Relaxed structures: P63/mmc Ta4AlC3(0001) on P4/nmm Bi2OS2(001)

9 cells of Ta4AlC3(0001) on 5 of Bi2OS2(001), with [1-100] along [110]; the film is strained by +3.4% and −0.5% in the plane and −1.2% along its normal. The learned potential PET-MAD placed the film on the substrate, for up to three pairs of terminations. DFT then relaxed up to 6 Å on each side of the interface, with the rest of the substrate held and the rest of the film rigid, and the same atoms of each slab alone.

The interface (9 Al, 40 Bi, 27 C, 20 O, 40 S and 36 Ta atoms), relaxed in r2SCAN+rVV10:
172
Lattice="3.9508 3.9508 0 -11.8525 7.9017 0 0 0 51.2" pbc="T T F"
S 0.004 1.98 6.779
S -7.898 5.93 6.779
S -3.947 5.93 6.779
S 0.004 5.93 6.779
S -7.898 9.881 6.779
Bi -1.984 3.952 7.122
Bi 1.967 3.952 7.122
Bi -9.885 7.903 7.122
Bi -5.935 7.903 7.122
Bi -1.984 7.903 7.122
S -5.926 3.952 9.608
S -1.975 3.952 9.608
S 1.976 3.952 9.608
S -9.876 7.903 9.608
S -5.926 7.903 9.608
Bi 0 1.975 10.942
Bi -7.902 5.926 10.942
Bi -3.951 5.926 10.942
Bi 0 5.926 10.942
Bi -7.902 9.877 10.942
O 0 0 12.197
O -1.975 1.975 12.197
O 1.975 1.975 12.197
O -3.951 3.951 12.197
O 0 3.951 12.197
O -5.926 5.926 12.197
O -1.975 5.926 12.197
O -7.902 7.902 12.197
O -3.951 7.902 12.197
O -5.926 9.877 12.197
Bi -5.926 3.951 13.452
Bi -1.975 3.951 13.452
Bi 1.975 3.951 13.452
Bi -9.877 7.902 13.452
Bi -5.926 7.902 13.452
S 0 1.975 14.803
S -7.902 5.926 14.803
S -3.951 5.926 14.803
S 0 5.926 14.803
S -7.902 9.877 14.803
Bi 0 1.975 17.307
Bi -7.902 5.926 17.307
Bi -3.951 5.926 17.307
Bi 0 5.926 17.307
Bi -7.902 9.877 17.307
S -5.926 3.951 17.668
S -1.975 3.951 17.668
S 1.975 3.951 17.668
S -9.877 7.902 17.668
S -5.926 7.902 17.668
S 0 1.975 20.646
S -7.902 5.926 20.646
S -3.951 5.926 20.646
S 0 5.926 20.646
S -7.902 9.877 20.646
Bi -5.926 3.951 21.007
Bi -1.975 3.951 21.007
Bi 1.975 3.951 21.007
Bi -9.877 7.902 21.007
Bi -5.926 7.902 21.007
S -5.926 3.951 23.511
S -1.975 3.951 23.511
S 1.975 3.951 23.511
S -9.877 7.902 23.511
S -5.926 7.902 23.511
Bi 0 1.975 24.862
Bi -7.902 5.926 24.862
Bi -3.951 5.926 24.862
Bi 0 5.926 24.862
Bi -7.902 9.877 24.862
O 0 0 26.117
O -1.975 1.975 26.117
O 1.975 1.975 26.117
O -3.951 3.951 26.117
O 0 3.951 26.117
O -5.926 5.926 26.117
O -1.975 5.926 26.117
O -7.902 7.902 26.117
O -3.951 7.902 26.117
O -5.926 9.877 26.117
Bi -5.926 3.951 27.372
Bi -1.975 3.951 27.372
Bi 1.975 3.951 27.372
Bi -9.877 7.902 27.372
Bi -5.926 7.902 27.372
S -3.978 5.867 28.756
S -7.957 5.996 28.76
S 0.012 1.786 28.882
S -0.011 6.156 28.987
S -7.895 9.901 29.065
Bi -3.704 4.171 30.643
Bi -8.219 7.716 30.621
Bi -11.434 8.062 30.797
Bi -6.384 5.031 32.16
S -4.649 7.007 32.342
Bi 0.954 3.425 32.38
S -2.206 2.686 33.035
S -1.432 5.793 33.038
S -8.749 9.263 33.08
S -5.685 10.116 33.056
Ta 0.474 5.335 34.704
Ta -4.84 6.628 34.69
Ta -0.472 2.238 34.755
Ta 2.604 3.096 34.8
Ta -2.585 4.459 34.754
Ta -7.903 5.754 34.8
Ta -1.751 7.479 34.782
Ta -10.044 7.96 34.761
Ta -7 8.9 34.77
C 1.333 1.835 35.939
C -3.963 3.122 35.926
C -0.885 3.986 35.904
C 2.209 4.875 35.948
C -6.107 5.34 35.95
C -3.096 6.226 35.914
C -8.335 7.509 35.929
C -5.219 8.38 35.916
C -7.453 10.568 35.95
Ta 0.037 0.498 37.165
Ta -2.205 2.669 37.198
Ta 0.859 3.585 37.181
Ta -4.348 4.907 37.173
Ta -1.317 5.732 37.186
Ta -6.566 7.114 37.165
Ta -3.486 7.955 37.202
Ta -8.773 9.253 37.221
Ta -5.692 10.147 37.218
C -0.422 2.258 38.517
C 2.648 3.139 38.517
C -2.611 4.45 38.528
C 0.457 5.334 38.523
C -7.874 5.776 38.525
C -4.806 6.648 38.523
C -1.729 7.525 38.52
C -10.078 7.966 38.528
C -7 8.849 38.534
Ta 1.348 1.83 39.833
Ta -3.92 3.147 39.833
Ta -0.847 4.025 39.833
Ta 2.225 4.903 39.833
Ta -6.115 5.342 39.833
Ta -3.042 6.22 39.833
Ta -8.31 7.537 39.833
Ta -5.237 8.415 39.833
Ta -7.432 10.61 39.833
C 0.034 0.519 41.108
C -2.16 2.714 41.108
C 0.912 3.592 41.108
C -4.355 4.909 41.108
C -1.282 5.787 41.108
C -6.55 7.104 41.108
C -3.477 7.982 41.108
C -8.745 9.299 41.108
C -5.672 10.177 41.108
Ta -0.395 2.287 42.279
Ta 2.678 3.165 42.279
Ta -2.59 4.482 42.279
Ta 0.483 5.36 42.279
Ta -7.858 5.799 42.279
Ta -4.785 6.677 42.279
Ta -1.712 7.555 42.279
Ta -10.053 7.994 42.279
Ta -6.98 8.872 42.279
Al 1.372 1.85 44.45
Al -3.896 3.167 44.45
Al -0.823 4.045 44.45
Al 2.25 4.923 44.45
Al -6.091 5.362 44.45
Al -3.018 6.239 44.45
Al -8.286 7.556 44.45
Al -5.213 8.434 44.45
Al -7.408 10.629 44.45

The strained slab of P63/mmc Ta4AlC3(0001) alone (9 Al, 27 C and 36 Ta atoms), relaxed in r2SCAN+rVV10:
72
Lattice="3.9508 3.9508 0 -11.8525 7.9017 0 0 0 23.04" pbc="T T F"
Ta -0.451 2.269 6.676
Ta 2.622 3.147 6.676
Ta -2.646 4.464 6.676
Ta 0.427 5.342 6.676
Ta -7.914 5.781 6.676
Ta -4.841 6.659 6.676
Ta -1.768 7.537 6.676
Ta -10.108 7.976 6.676
Ta -7.036 8.854 6.676
C 1.311 1.836 7.815
C -3.957 3.153 7.815
C -0.884 4.031 7.815
C 2.189 4.909 7.815
C -6.152 5.348 7.815
C -3.079 6.226 7.815
C -8.346 7.543 7.815
C -5.274 8.421 7.815
C -7.468 10.616 7.815
Ta -0.002 0.524 9.104
Ta -2.197 2.719 9.104
Ta 0.876 3.597 9.104
Ta -4.391 4.914 9.104
Ta -1.319 5.792 9.104
Ta -6.586 7.109 9.104
Ta -3.514 7.987 9.104
Ta -8.781 9.304 9.104
Ta -5.708 10.182 9.104
C -0.431 2.29 10.435
C 2.642 3.168 10.435
C -2.626 4.485 10.435
C 0.447 5.363 10.435
C -7.894 5.802 10.435
C -4.821 6.68 10.435
C -1.748 7.558 10.435
C -10.089 7.997 10.435
C -7.016 8.875 10.435
Ta 1.336 1.861 11.738
Ta -3.932 3.178 11.738
Ta -0.859 4.056 11.738
Ta 2.214 4.934 11.738
Ta -6.126 5.373 11.738
Ta -3.054 6.25 11.738
Ta -8.321 7.567 11.738
Ta -5.248 8.445 11.738
Ta -7.443 10.64 11.738
C 0.023 0.55 13.013
C -2.172 2.745 13.013
C 0.901 3.623 13.013
C -4.367 4.94 13.013
C -1.294 5.818 13.013
C -6.562 7.135 13.013
C -3.489 8.013 13.013
C -8.756 9.33 13.013
C -5.684 10.208 13.013
Ta -0.407 2.318 14.184
Ta 2.666 3.196 14.184
Ta -2.602 4.513 14.184
Ta 0.471 5.391 14.184
Ta -7.869 5.83 14.184
Ta -4.796 6.708 14.184
Ta -1.724 7.585 14.184
Ta -10.064 8.024 14.184
Ta -6.991 8.902 14.184
Al 1.36 1.88 16.355
Al -3.907 3.197 16.355
Al -0.834 4.075 16.355
Al 2.238 4.953 16.355
Al -6.102 5.392 16.355
Al -3.029 6.27 16.355
Al -8.297 7.587 16.355
Al -5.224 8.465 16.355
Al -7.419 10.66 16.355
